Relaxed point defects in CuGaI4 (I-4)

Each is one defect in a periodic cell, named by the atoms that it adds and removes. Nearby atoms may have rearranged, and its site needn't be the most stable one. Unless it was free, the lattice is the bulk crystal's, which may come from another functional.

One I vacancy (Cu8Ga8I31, charge +1), relaxed in r2SCAN:
47
Lattice="-12.6122 0 0 0 -12.6122 0 -6.3061 -6.3061 11.4248" pbc="T T T"
Cu -6.275 -6.315 0.009
I -1.509 -7.889 1.324
I -4.799 -11.007 1.402
I -7.764 -7.936 1.404
I -11.108 -4.668 1.378
I -4.809 -4.669 1.391
I -7.779 -1.62 1.407
I -1.534 -1.622 1.428
Ga -12.607 -3.166 2.844
Ga -6.285 -9.476 2.852
Ga -6.293 -3.147 2.854
Ga -13.058 -8.859 3.364
I -10.901 -7.963 4.225
I -11.073 -14.275 4.276
I -4.757 -14.282 4.316
I -7.824 -10.979 4.291
I -4.75 -7.977 4.308
I -14.131 -4.648 4.314
I -7.812 -4.639 4.322
I -14.085 -10.89 4.382
Cu -9.449 -3.151 5.686
Cu -3.161 -3.167 5.721
Cu -9.408 -9.557 5.766
Cu -3.208 -9.439 5.792
I -14.287 -14.118 7.083
I -7.976 -14.142 7.099
I -10.963 -11.088 7.133
I -4.667 -11.088 7.144
I -14.242 -7.85 7.129
I -7.99 -7.828 7.063
I -4.632 -4.807 7.105
I -10.962 -4.735 7.106
Ga -9.509 -6.312 8.518
Ga -15.762 -12.613 8.581
Ga -9.45 -12.625 8.564
Ga -15.72 -6.267 8.566
I -7.855 -17.5 9.949
I -14.203 -17.401 10.027
I -17.298 -14.112 10.036
I -10.957 -14.112 10.04
I -14.211 -11.149 10.028
I -7.934 -11.095 10.006
I -10.982 -7.789 10.02
I -17.11 -7.871 10.073
Cu -6.633 -6.893 10.897
Cu -6.276 -12.538 11.369
Cu -12.616 -6.311 11.423

One I vacancy (Cu8Ga8I31, charge -1), relaxed in r2SCAN:
47
Lattice="-12.6122 0 0 0 -12.6122 0 -6.3061 -6.3061 11.4248" pbc="T T T"
Cu -6.278 -12.558 0.02
Cu -6.308 -6.328 0.016
Cu -0.146 -6.326 0.045
I -11.209 -4.619 1.346
I -4.798 -10.949 1.418
I -7.795 -7.926 1.426
I -1.526 -7.937 1.416
I -4.804 -4.715 1.426
I -7.737 -1.613 1.404
I -1.54 -1.546 1.521
Ga -12.323 -10.089 2.266
Ga -6.288 -9.432 2.889
Ga -6.274 -3.159 2.869
Ga -12.613 -3.134 2.893
I -11.111 -8.123 4.14
I -4.753 -14.271 4.32
I -11.066 -14.25 4.326
I -14.211 -11.009 4.329
I -7.795 -10.932 4.345
I -14.126 -4.644 4.341
I -7.845 -4.631 4.296
I -4.779 -7.948 4.357
Cu -9.491 -9.367 5.622
Cu -9.437 -15.748 5.715
Cu -3.136 -9.514 5.67
Cu -15.762 -3.159 5.721
I -10.934 -11.06 7.043
I -7.972 -14.135 7.138
I -14.309 -7.839 7.108
I -7.964 -7.822 7.139
I -10.925 -4.766 7.107
I -14.315 -14.162 7.167
I -4.662 -11.029 7.21
I -4.654 -4.752 7.151
Ga -9.491 -12.557 8.548
Ga -15.797 -12.604 8.606
Ga -15.718 -6.259 8.57
Ga -9.435 -6.278 8.567
I -14.18 -17.377 10.021
I -11.001 -14.074 9.999
I -14.205 -11.123 10.028
I -7.951 -11.066 9.98
I -7.931 -17.362 10.051
I -17.319 -14.052 10.113
I -10.956 -7.753 10.05
I -17.173 -7.671 10.219
Cu -6.571 -6.531 11.214

One Ga vacancy (Cu8Ga7I32, charge -3), relaxed in r2SCAN:
47
Lattice="-12.6122 0 0 0 -12.6122 0 -6.3061 -6.3061 11.4248" pbc="T T T"
Cu -12.379 -12.609 0.044
Cu -6.298 -12.583 0.013
Cu -6.313 -6.324 0.016
Cu -0.226 -6.331 0.053
I -11.198 -4.666 1.342
I -1.429 -1.634 1.342
I -10.917 -11.105 1.366
I -4.818 -10.956 1.384
I -7.794 -7.945 1.388
I -1.719 -7.807 1.371
I -4.808 -4.761 1.481
I -7.796 -1.547 1.465
Ga -12.621 -3.148 2.846
Ga -6.304 -9.448 2.873
Ga -6.308 -3.152 2.85
I -4.706 -14.282 4.249
I -11.115 -14.264 4.329
I -14.232 -11.147 4.35
I -10.941 -7.727 4.328
I -14.11 -4.648 4.339
I -7.905 -4.634 4.252
I -7.821 -10.878 4.368
I -4.777 -8.036 4.374
Cu -9.481 -9.231 5.65
Cu -9.493 -15.75 5.697
Cu -3.142 -9.698 5.66
Cu -15.749 -3.172 5.7
I -10.92 -11.037 6.933
I -14.313 -7.877 6.939
I -7.981 -14.161 7.119
I -4.643 -4.768 7.118
I -14.338 -14.206 7.215
I -4.717 -11.127 7.235
I -7.904 -7.803 7.242
I -10.896 -4.717 7.215
Ga -9.511 -12.527 8.483
Ga -15.712 -6.379 8.487
Ga -15.841 -12.665 8.657
Ga -9.385 -6.251 8.654
I -14.176 -17.479 9.923
I -11.053 -14.037 9.916
I -7.961 -11.052 9.904
I -17.248 -7.878 9.901
I -14.211 -11.125 10.015
I -11.011 -7.786 10.021
I -7.879 -17.462 10.196
I -17.324 -14.078 10.21

One Ga vacancy (Cu8Ga7I32, charge -2, atomic moments summing to 0.8 μB), relaxed in r2SCAN:
47
Lattice="-12.6122 0 0 0 -12.6122 0 -6.3061 -6.3061 11.4248" pbc="T T T"
Cu -6.294 -12.6 0.001
Cu -6.317 -6.32 0.007
Cu -12.405 -12.603 0.118
Cu -0.221 -6.304 0.093
I -4.817 -10.962 1.377
I -7.8 -7.942 1.393
I -1.612 -7.868 1.408
I -11.171 -4.665 1.369
I -4.819 -4.734 1.444
I -1.453 -1.66 1.364
I -7.789 -1.584 1.432
I -11.067 -11.044 1.487
Ga -6.295 -9.446 2.858
Ga -12.611 -3.152 2.866
Ga -6.305 -3.155 2.852
I -11.106 -14.265 4.34
I -4.733 -14.284 4.279
I -14.16 -11.034 4.256
I -4.767 -8.006 4.341
I -11.065 -7.89 4.267
I -14.114 -4.653 4.338
I -7.871 -4.631 4.287
I -7.801 -10.893 4.354
Cu -3.115 -9.678 5.604
Cu -9.476 -9.235 5.6
Cu -9.48 -15.753 5.711
Cu -15.757 -3.176 5.706
I -10.917 -11.033 6.983
I -14.307 -7.876 7.007
I -7.982 -14.142 7.116
I -4.635 -4.784 7.123
I -14.336 -14.168 7.169
I -4.67 -11.095 7.162
I -7.919 -7.819 7.182
I -10.903 -4.766 7.164
Ga -9.501 -12.535 8.502
Ga -15.733 -6.374 8.522
Ga -15.831 -12.648 8.63
Ga -9.386 -6.266 8.627
I -7.933 -11.059 9.924
I -14.228 -17.474 9.984
I -11.012 -14.048 9.961
I -14.227 -11.129 10.015
I -17.284 -7.84 9.971
I -10.979 -7.786 10.027
I -7.877 -17.461 10.147
I -17.345 -14.059 10.147

One interstitial I atom (Cu8Ga8I33, charge +1), loosely relaxed in r2SCAN:
49
Lattice="-12.6122 0 0 0 -12.6122 0 -6.3061 -6.3061 11.4248" pbc="T T T"
I -9.541 -9.563 1.314
I -4.774 -4.61 1.333
I -4.836 -10.956 1.371
I -1.529 -8.03 1.359
I -11.175 -4.802 1.391
I -1.61 -1.815 1.383
I -7.81 -1.575 1.373
I -7.405 -7.567 1.561
I -11.667 -11.479 1.754
Ga -6.314 -3.109 2.809
Ga -12.677 -3.305 2.86
Ga -6.109 -9.444 3.005
Ga -12.91 -9.465 3.086
I -11.168 -14.418 4.318
I -4.776 -14.28 4.286
I -14.215 -4.739 4.348
I -7.812 -4.635 4.254
I -4.63 -7.859 4.356
I -14.399 -11.012 4.459
I -7.679 -10.875 4.455
I -11.275 -8.039 4.471
Cu -9.486 -9.47 5.737
Cu -9.451 -3.213 5.669
Cu -3.207 -3.194 5.707
Cu -3.271 -9.432 5.889
I -7.981 -14.17 7.017
I -14.365 -14.113 7.062
I -10.969 -11.148 7.053
I -7.977 -7.862 7.111
I -10.929 -4.834 7.051
I -4.664 -4.82 7.121
I -4.802 -11.017 7.202
I -14.276 -7.93 7.217
Ga -9.463 -12.67 8.487
Ga -15.872 -12.606 8.512
Ga -9.472 -6.331 8.542
Ga -15.741 -6.299 8.563
I -14.011 -17.439 9.769
I -17.506 -14.111 9.801
I -11.034 -14.164 9.898
I -7.931 -17.444 9.976
I -8.027 -11.192 10.033
I -14.35 -11.138 10.017
I -17.222 -7.782 10.101
I -10.942 -7.813 10.05
Cu -12.419 -12.405 11.159
Cu -6.56 -6.587 11.26
Cu -6.361 -12.664 11.385
Cu -12.613 -6.319 11.38

One interstitial I atom (Cu8Ga8I33, charge -1), loosely relaxed in r2SCAN:
49
Lattice="-12.6122 0 0 0 -12.6122 0 -6.3061 -6.3061 11.4248" pbc="T T T"
Cu -0.051 -6.058 0.027
Cu -6.337 -0.157 0.047
I -10.957 -9.892 1.187
I -7.731 -7.852 1.186
I -1.966 -2.247 1.22
I -4.866 -11.054 1.365
I -4.852 -4.823 1.374
I -1.621 -7.562 1.468
I -11.127 -4.64 1.546
I -7.803 -1.771 1.471
I -11.407 -13.168 2.134
Ga -6.331 -9.397 2.711
Ga -12.592 -8.992 2.86
Ga -6.297 -3.308 2.875
Ga -12.563 -2.869 2.897
I -7.963 -10.794 4.142
I -14.034 -10.746 4.128
I -4.807 -7.91 4.175
I -4.836 -14.377 4.323
I -14.196 -4.599 4.332
I -7.774 -4.847 4.35
I -11.17 -7.663 4.581
I -11.249 -14.841 5.231
Cu -3.095 -9.349 5.521
Cu -9.505 -9.317 5.677
Cu -3.194 -3.236 5.75
Cu -9.131 -3.438 5.982
I -4.651 -10.99 6.812
I -10.888 -11.146 6.928
I -14.309 -7.737 7.002
I -14.408 -14.091 7.104
I -7.766 -14.221 7.17
I -7.902 -7.97 7.213
I -4.722 -4.739 7.261
I -10.701 -4.912 7.506
Ga -9.402 -12.659 8.411
Ga -15.819 -12.4 8.415
Ga -15.872 -6.417 8.573
Ga -9.32 -6.554 8.854
I -14.167 -10.976 9.821
I -17.327 -8.134 9.804
I -10.998 -14.093 9.851
I -17.342 -13.766 9.944
I -7.986 -11.089 9.872
I -14.348 -17.611 10.124
I -11.075 -8.013 10.082
I -7.746 -17.752 10.33
Cu -12.607 -12.538 11.183
Cu -6.498 -7.072 11.423

One interstitial Cu atom (Cu9Ga8I32, charge +1), relaxed in r2SCAN:
49
Lattice="-12.6122 0 0 0 -12.6122 0 -6.3061 -6.3061 11.4248" pbc="T T T"
Cu -6.291 -12.61 0.038
Cu -0.025 -6.31 0.037
I -11.159 -11.051 1.41
I -4.804 -10.981 1.395
I -7.769 -7.872 1.413
I -1.512 -7.941 1.393
I -11.149 -4.667 1.381
I -4.76 -4.666 1.422
I -7.771 -1.645 1.374
I -1.545 -1.638 1.43
Ga -12.623 -9.474 2.843
Ga -6.301 -9.443 2.851
Ga -12.631 -3.232 2.912
Ga -6.288 -3.071 2.905
I -11.122 -14.305 4.32
I -4.725 -14.236 4.333
I -7.837 -10.951 4.277
I -14.145 -10.948 4.322
I -11.066 -7.972 4.257
I -4.757 -7.972 4.309
I -14.185 -4.685 4.342
I -7.783 -4.618 4.32
Cu -9.461 -9.462 5.662
Cu -3.158 -9.466 5.718
Cu -9.451 -3.155 5.703
Cu -15.772 -15.775 5.755
I -7.999 -14.092 7.102
I -4.643 -11.075 7.12
I -10.991 -11.03 7.083
I -7.933 -7.887 7.088
I -14.284 -7.839 7.109
I -10.913 -4.819 7.091
I -14.28 -14.161 7.158
I -4.651 -4.768 7.156
Ga -9.544 -12.59 8.513
Ga -9.381 -6.323 8.509
Ga -15.773 -12.604 8.582
Ga -15.754 -6.305 8.579
I -7.944 -17.452 10.037
I -14.177 -17.448 10.008
I -17.339 -14.072 10.027
I -10.959 -14.085 10.048
I -14.225 -11.105 10.022
I -7.938 -11.066 9.996
I -17.276 -7.815 10.037
I -10.975 -7.847 9.995
Cu -12.606 -12.599 11.384
Cu -9.452 -9.457 11.415
Cu -6.309 -6.331 11.372

One interstitial Ga atom (Cu8Ga9I32, charge +3), relaxed in r2SCAN:
49
Lattice="-12.6122 0 0 0 -12.6122 0 -6.3061 -6.3061 11.4248" pbc="T T T"
I -7.696 -8.048 1.314
I -1.515 -7.966 1.321
I -11.231 -4.576 1.309
I -4.806 -4.637 1.341
I -11.116 -11.099 1.406
I -4.748 -11.1 1.366
I -7.81 -1.499 1.425
I -1.558 -1.52 1.361
Ga -12.515 -9.393 2.661
Ga -6.408 -3.197 2.68
Ga -3.15 -12.617 2.849
Ga -6.368 -9.357 3.042
Ga -12.554 -3.256 3.034
I -4.649 -14.208 4.347
I -14.244 -11.028 4.334
I -4.658 -7.954 4.284
I -14.249 -4.661 4.294
I -11.111 -14.252 4.358
I -7.79 -10.97 4.386
I -11.194 -8.073 4.383
I -7.711 -4.536 4.4
Cu -9.484 -15.754 5.752
Cu -9.452 -9.486 5.766
Cu -15.651 -15.758 5.878
Cu -3.245 -9.471 5.862
I -7.955 -7.804 7.04
I -7.975 -14.135 7.114
I -10.966 -11.091 7.122
I -14.283 -7.881 7.141
I -10.983 -4.795 7.053
I -4.631 -4.728 7.145
I -14.213 -14.093 7.198
I -4.69 -11.127 7.186
Ga -9.463 -6.298 8.489
Ga -15.761 -12.608 8.65
Ga -9.458 -12.604 8.567
Ga -15.769 -6.31 8.563
I -7.969 -17.367 9.938
I -10.94 -7.854 9.942
I -14.201 -17.441 9.996
I -10.961 -14.102 10.036
I -7.918 -11.098 9.991
I -17.344 -7.795 9.983
I -17.265 -14.135 10.083
I -14.255 -11.087 10.091
Cu -6.332 -12.632 11.35
Cu -12.6 -6.408 11.258
Cu -6.32 -6.214 11.252
Cu -12.597 -12.597 11.375

One interstitial Ga atom (Cu8Ga9I32, charge +1), relaxed in r2SCAN:
49
Lattice="-12.6122 0 0 0 -12.6122 0 -6.3061 -6.3061 11.4248" pbc="T T T"
I -1.436 -8.07 1.275
I -11.09 -11.043 1.402
I -4.818 -10.987 1.377
I -7.86 -8.004 1.36
Ga -2.03 -4.9 1.376
I -5.111 -4.701 1.394
I -7.838 -1.549 1.43
I -11.133 -4.696 1.454
I -1.425 -1.616 1.488
Ga -6.318 -9.472 2.829
Ga -12.551 -9.518 2.871
Ga -6.427 -3.057 2.949
Ga -12.481 -3.064 2.985
I -4.74 -14.273 4.298
I -14.162 -10.935 4.282
I -7.824 -10.946 4.322
I -11.077 -7.97 4.292
I -4.792 -7.95 4.252
I -10.941 -14.207 4.368
I -7.851 -4.648 4.373
I -13.994 -4.554 4.518
Cu -9.45 -9.449 5.691
Cu -3.172 -9.421 5.666
Cu -3.203 -15.745 5.791
Cu -9.46 -3.201 5.8
I -4.639 -11.075 7.037
I -7.943 -14.195 7.15
I -14.281 -14.119 7.127
I -10.951 -11.064 7.089
I -14.289 -7.837 7.083
I -7.988 -7.808 7.082
I -4.665 -4.791 7.121
I -10.967 -4.764 7.202
Ga -15.783 -12.565 8.535
Ga -9.456 -12.608 8.486
Ga -15.769 -6.321 8.556
Ga -9.474 -6.341 8.595
I -7.73 -11.069 9.723
I -7.925 -17.484 10.047
I -14.24 -17.449 10.004
I -17.262 -14.072 10.028
I -14.252 -11.077 9.973
I -17.281 -7.832 10.013
I -10.887 -14.017 10.102
I -10.991 -7.829 10.058
Cu -12.785 -12.724 11.31
Cu -6.326 -12.58 11.379
Cu -18.877 -6.329 11.399
Cu -12.615 -6.3 11.412

I in place of one Cu atom (Cu7Ga8I33, charge -2), relaxed in r2SCAN:
48
Lattice="-12.6122 0 0 0 -12.6122 0 -6.3061 -6.3061 11.4248" pbc="T T T"
Cu -6.191 -12.386 0.092
I -1.705 -2.765 0.957
I -4.903 -4.738 1.308
I -1.252 -11.987 1.393
I -10.99 -5.042 1.402
I -7.683 -1.488 1.404
I -1.424 -7.996 1.466
I -7.76 -7.788 1.51
I -4.787 -10.826 1.618
I -10.359 -10.663 1.625
Ga -12.664 -10.006 2.601
Ga -12.734 -3.614 2.667
Ga -6.269 -3.129 2.799
Ga -6.293 -9.287 3.006
I -11.361 -14.394 3.876
I -4.61 -14.367 4.231
I -7.846 -4.586 4.236
I -11.24 -8.033 4.35
I -4.69 -7.829 4.437
I -14.153 -4.937 4.385
I -7.708 -10.748 4.575
I -13.972 -10.82 4.848
Cu -9.766 -3.177 5.36
Cu -9.541 -9.271 5.738
Cu -15.668 -3.287 5.683
Cu -15.78 -9.345 5.893
I -8.296 -14.025 6.569
I -11.123 -4.779 6.846
I -14.206 -14.212 7.039
I -4.638 -11.137 7.126
I -7.984 -7.686 7.141
I -4.541 -4.794 7.172
I -10.927 -10.873 7.328
I -14.234 -7.796 7.334
Ga -9.527 -12.712 8.42
Ga -9.419 -5.947 8.399
Ga -15.742 -12.718 8.495
Ga -15.72 -6.275 8.774
I -7.937 -16.807 9.365
I -7.667 -11.559 9.743
I -14.079 -17.288 10.023
I -17.127 -14.324 9.953
I -11.038 -14.156 9.95
I -14.262 -11.181 9.958
I -10.787 -7.418 10.076
I -17.263 -7.625 10.222
Cu -12.649 -12.665 11.332
Cu -18.778 -12.942 11.399

I in place of one Cu atom (Cu7Ga8I33, charge -1, atomic moments summing to 0.7 μB), relaxed in r2SCAN:
48
Lattice="-12.6122 0 0 0 -12.6122 0 -6.3061 -6.3061 11.4248" pbc="T T T"
Cu -6.347 -12.558 0.023
I -1.615 -2.573 1.153
I -4.828 -4.731 1.299
I -1.381 -7.758 1.45
I -10.921 -4.933 1.389
I -7.772 -1.64 1.377
I -1.444 -11.634 1.454
I -5.017 -10.88 1.499
I -10.462 -10.582 1.49
I -7.8 -7.732 1.475
Ga -12.505 -9.577 2.632
Ga -12.609 -3.546 2.773
Ga -6.273 -3.196 2.791
Ga -6.422 -9.317 2.957
I -11.203 -14.385 4.051
I -4.66 -14.389 4.233
I -4.728 -7.915 4.344
I -7.805 -4.657 4.274
I -11.194 -7.944 4.393
I -7.812 -10.817 4.512
I -14.049 -4.89 4.463
I -13.94 -10.845 4.646
Cu -9.587 -3.19 5.508
Cu -15.684 -3.29 5.672
Cu -15.759 -9.42 5.766
Cu -9.573 -9.349 5.758
I -8.082 -14.135 6.824
I -14.224 -14.208 7.03
I -11.021 -4.767 6.99
I -4.629 -11.142 7.051
I -8 -7.789 7.146
I -4.586 -4.842 7.095
I -10.966 -11.037 7.208
I -14.27 -7.878 7.244
Ga -15.736 -12.687 8.469
Ga -9.461 -12.701 8.465
Ga -9.425 -6.113 8.494
Ga -15.805 -6.361 8.682
I -7.817 -17.106 9.593
I -7.777 -11.301 9.792
I -14.164 -17.403 9.944
I -17.24 -14.224 9.879
I -14.233 -11.189 9.94
I -10.962 -14.171 9.979
I -10.831 -7.572 10.12
I -17.314 -7.703 10.17
Cu -18.773 -12.689 11.304
Cu -12.586 -12.656 11.326

I in place of one Ga atom (Cu8Ga7I33, charge +2), relaxed in r2SCAN:
48
Lattice="-12.6122 0 0 0 -12.6122 0 -6.3061 -6.3061 11.4248" pbc="T T T"
Cu -0.267 -6.205 0.088
I -10.762 -11.069 0.803
I -1.758 -7.9 1.056
I -7.822 -7.908 1.347
I -11.222 -4.65 1.347
I -4.835 -10.964 1.393
I -4.82 -4.67 1.425
I -7.78 -1.604 1.416
I -1.447 -1.49 1.425
Ga -6.343 -9.427 2.82
Ga -12.65 -3.104 2.867
Ga -6.295 -3.131 2.876
I -12.231 -10.159 3.069
I -11.063 -14.27 4.313
I -4.74 -14.27 4.321
I -7.903 -10.862 4.307
I -4.83 -7.903 4.276
I -14.145 -4.611 4.33
I -7.839 -4.608 4.328
I -14.524 -11.141 4.627
I -11.071 -7.78 4.612
Cu -9.379 -9.235 5.744
Cu -15.783 -15.759 5.767
Cu -9.467 -15.77 5.753
Cu -3.39 -9.408 5.782
I -14.313 -7.849 7.046
I -10.913 -4.906 7.022
I -7.987 -14.143 7.147
I -4.708 -11.138 7.138
I -10.912 -10.999 7.101
I -14.272 -14.201 7.21
I -7.819 -7.834 7.221
I -4.667 -4.763 7.157
Ga -9.441 -12.527 8.541
Ga -15.773 -6.345 8.527
Ga -15.75 -12.61 8.628
Ga -9.418 -6.349 8.607
I -17.247 -7.954 9.912
I -14.181 -17.484 9.969
I -14.18 -11.08 9.996
I -7.935 -10.955 9.958
I -10.974 -7.836 10.028
I -7.927 -17.449 10.053
I -17.344 -13.981 10.085
I -10.94 -14.024 10.058
Cu -18.805 -6.405 11.284
Cu -12.592 -12.577 11.402
Cu -12.589 -6.346 11.418

I in place of one Ga atom (Cu8Ga7I33, charge -2), loosely relaxed in r2SCAN:
48
Lattice="-12.6122 0 0 0 -12.6122 0 -6.3061 -6.3061 11.4248" pbc="T T T"
Cu -6.204 -12.607 0.006
Cu -0.326 -6.216 0.085
I -10.605 -11.013 0.99
I -4.769 -10.901 1.338
I -7.771 -7.914 1.297
I -1.313 -1.612 1.285
I -1.863 -7.676 1.37
I -4.777 -4.761 1.446
I -11.198 -4.673 1.36
I -7.729 -1.596 1.393
Ga -6.287 -9.397 2.798
Ga -6.313 -3.224 2.836
Ga -12.575 -3.134 2.867
I -12.701 -10.902 3.033
I -7.933 -4.689 4.205
I -4.786 -14.326 4.281
I -7.772 -10.846 4.305
I -4.861 -7.88 4.323
I -10.789 -7.598 4.302
I -14.129 -4.578 4.343
I -11.057 -14.301 4.379
I -14.904 -11.36 4.825
Cu -9.361 -9.157 5.608
Cu -9.39 -3.167 5.721
Cu -3.191 -3.163 5.729
Cu -3.461 -9.384 5.89
I -10.867 -10.911 6.892
I -14.251 -7.841 6.918
I -7.954 -14.077 7.078
I -4.652 -4.814 7.133
I -7.793 -7.773 7.231
I -10.81 -4.71 7.26
I -14.457 -14.268 7.371
I -4.894 -11.041 7.361
Ga -9.509 -12.467 8.437
Ga -15.678 -6.376 8.472
Ga -15.931 -12.601 8.709
Ga -9.289 -6.257 8.651
I -11.088 -13.981 9.806
I -14.091 -17.52 9.887
I -8.055 -10.974 9.932
I -17.132 -7.919 9.918
I -14.261 -11.078 10.007
I -10.887 -7.783 10.037
I -7.799 -17.408 10.168
I -17.479 -13.985 10.205
Cu -18.594 -6.309 11.318
Cu -12.596 -12.561 11.372

I in place of one Ga atom (Cu8Ga7I33, charge +1, atomic moments summing to 0.8 μB), relaxed in r2SCAN:
48
Lattice="-12.6122 0 0 0 -12.6122 0 -6.3061 -6.3061 11.4248" pbc="T T T"
Cu -6.316 -0.022 0.005
Cu -0.249 -6.213 0.078
I -10.732 -11.079 0.784
I -1.735 -7.877 1.09
I -7.82 -7.88 1.334
I -4.871 -10.975 1.41
I -4.796 -4.659 1.409
I -11.224 -4.64 1.373
I -7.797 -1.615 1.422
I -1.434 -1.446 1.438
Ga -6.367 -9.412 2.82
Ga -12.645 -3.074 2.876
Ga -6.275 -3.124 2.861
I -12.154 -10.236 3.134
I -11.053 -14.269 4.335
I -4.745 -14.242 4.311
I -7.944 -10.84 4.291
I -4.85 -7.897 4.27
I -14.162 -4.592 4.303
I -7.799 -4.631 4.308
I -14.503 -11.14 4.682
I -11.071 -7.792 4.672
Cu -3.182 -15.749 5.739
Cu -9.46 -3.191 5.725
Cu -3.378 -9.393 5.76
Cu -9.383 -9.262 5.826
I -10.893 -4.97 6.974
I -10.895 -11.054 7.115
I -4.714 -11.118 7.138
I -14.341 -7.828 7.05
I -4.693 -4.748 7.127
I -14.293 -14.238 7.244
I -7.983 -14.204 7.155
I -7.792 -7.866 7.251
Ga -15.809 -6.316 8.507
Ga -15.741 -12.592 8.602
Ga -9.422 -12.579 8.553
Ga -9.408 -6.386 8.608
I -14.183 -17.479 9.93
I -7.903 -10.983 9.924
I -17.266 -7.915 9.927
I -7.97 -17.428 10.031
I -14.172 -11.057 9.964
I -11.006 -7.819 10.026
I -17.328 -13.959 10.079
I -10.953 -14.039 10.054
Cu -18.824 -6.354 11.266
Cu -12.596 -12.549 11.398

I in place of one Ga atom (Cu8Ga7I33, charge -1, atomic moments summing to 0.8 μB), loosely relaxed in r2SCAN:
48
Lattice="-12.6122 0 0 0 -12.6122 0 -6.3061 -6.3061 11.4248" pbc="T T T"
Cu -6.222 -0.004 -0.001
Cu -0.29 -6.196 0.116
I -10.582 -11.018 0.949
I -4.797 -10.912 1.349
I -7.789 -7.909 1.319
I -1.803 -7.763 1.284
I -1.324 -1.542 1.339
I -11.187 -4.674 1.411
I -4.804 -4.728 1.41
I -7.746 -1.596 1.389
Ga -6.301 -9.401 2.808
Ga -6.3 -3.181 2.829
Ga -12.587 -3.101 2.886
I -12.644 -10.773 2.986
I -4.773 -14.304 4.284
I -7.784 -10.861 4.318
I -4.84 -7.88 4.297
I -10.925 -7.792 4.303
I -14.131 -4.576 4.335
I -7.87 -4.636 4.271
I -11.052 -14.261 4.373
I -14.854 -11.291 4.757
Cu -9.376 -9.177 5.645
Cu -3.194 -15.772 5.733
Cu -9.401 -15.737 5.74
Cu -3.476 -9.385 5.895
I -10.873 -10.945 6.977
I -14.264 -7.873 6.957
I -7.948 -14.082 7.128
I -4.647 -4.817 7.126
I -7.815 -7.798 7.205
I -10.825 -4.765 7.179
I -14.435 -14.245 7.332
I -4.883 -11.065 7.317
Ga -9.499 -12.505 8.5
Ga -15.693 -6.378 8.479
Ga -9.312 -6.261 8.637
Ga -15.901 -12.592 8.683
I -14.091 -17.518 9.869
I -11.084 -14.016 9.853
I -17.17 -7.925 9.91
I -14.266 -11.07 10.005
I -8.031 -10.979 9.976
I -10.878 -7.779 10.047
I -7.793 -17.405 10.109
I -17.44 -13.99 10.176
Cu -18.613 -6.302 11.321
Cu -12.62 -12.567 11.368

Cu in place of one I atom (Cu9Ga8I31, charge +2), relaxed in r2SCAN:
48
Lattice="-12.6122 0 0 0 -12.6122 0 -6.3061 -6.3061 11.4248" pbc="T T T"
I -1.476 -7.858 1.201
I -4.719 -10.979 1.348
I -7.689 -7.912 1.319
I -11.09 -4.627 1.294
I -4.755 -4.65 1.362
I -7.727 -1.589 1.363
I -1.548 -1.545 1.467
Ga -6.221 -9.443 2.78
Ga -12.608 -3.259 2.822
Ga -6.254 -3.128 2.806
Ga -12.914 -8.792 3.187
Cu -13.071 -12.876 3.45
I -10.783 -7.949 4.126
I -11.089 -14.245 4.212
I -7.736 -10.943 4.242
I -4.699 -7.903 4.228
I -7.833 -4.639 4.214
I -4.746 -14.284 4.312
I -14.07 -10.753 4.344
I -14.141 -4.676 4.298
Cu -15.743 -15.761 5.713
Cu -9.316 -9.528 5.72
Cu -3.468 -9.214 6.021
Cu -9.077 -3.33 5.993
I -14.224 -14.108 7.037
I -7.858 -13.997 7.032
I -7.944 -7.756 7.001
I -4.673 -11.16 7.07
I -10.918 -11.037 7.059
I -4.611 -4.782 7.091
I -10.93 -4.663 7.124
I -14.248 -7.856 7.167
Ga -15.706 -12.598 8.542
Ga -9.403 -12.544 8.517
Ga -9.47 -6.294 8.495
Ga -15.723 -6.234 8.584
I -7.843 -17.451 9.935
I -7.874 -11.003 9.934
I -14.185 -17.389 10.026
I -17.234 -14.1 9.999
I -10.869 -14.062 9.985
I -14.165 -11.118 9.969
I -10.938 -7.782 9.978
I -17.128 -7.845 10.081
Cu -6.617 -6.808 10.905
Cu -6.243 -12.506 11.254
Cu -12.518 -12.578 11.364
Cu -12.546 -6.287 11.391

Cu in place of one I atom (Cu9Ga8I31, charge +1, atomic moments summing to 0.7 μB), relaxed in r2SCAN:
48
Lattice="-12.6122 0 0 0 -12.6122 0 -6.3061 -6.3061 11.4248" pbc="T T T"
I -1.472 -7.919 1.19
I -4.71 -10.984 1.333
I -7.662 -7.915 1.314
I -11.134 -4.593 1.273
I -4.739 -4.671 1.354
I -7.71 -1.582 1.377
I -1.586 -1.59 1.408
Ga -6.188 -9.437 2.779
Ga -12.619 -3.226 2.824
Ga -6.239 -3.149 2.796
Cu -13.148 -13.059 3.48
Ga -13.339 -8.214 3.737
I -10.72 -7.871 4.014
I -4.633 -7.958 4.232
I -7.828 -4.65 4.198
I -11.062 -14.286 4.253
I -4.725 -14.298 4.297
I -14.013 -10.866 4.346
I -7.706 -10.873 4.285
I -14.13 -4.673 4.303
Cu -9.395 -9.382 5.629
Cu -15.756 -3.17 5.726
Cu -3.221 -9.461 5.792
Cu -9.117 -3.302 5.929
I -7.872 -13.992 6.997
I -10.909 -11.003 6.978
I -14.242 -14.178 7.094
I -4.647 -11.125 7.109
I -14.233 -7.886 7.14
I -7.893 -7.785 7.075
I -4.626 -4.815 7.085
I -10.886 -4.693 7.133
Ga -9.426 -12.505 8.462
Ga -9.41 -6.296 8.517
Ga -15.726 -12.625 8.551
Ga -15.709 -6.269 8.554
I -10.905 -14.041 9.9
I -7.885 -11.011 9.901
I -14.159 -17.411 9.983
I -7.84 -17.429 9.988
I -14.158 -11.127 9.951
I -10.933 -7.778 9.971
I -17.249 -14.068 10.053
I -17.107 -7.854 10.082
Cu -6.599 -6.811 10.893
Cu -12.506 -12.588 11.345
Cu -6.336 -12.536 11.34
Cu -12.537 -18.89 11.388
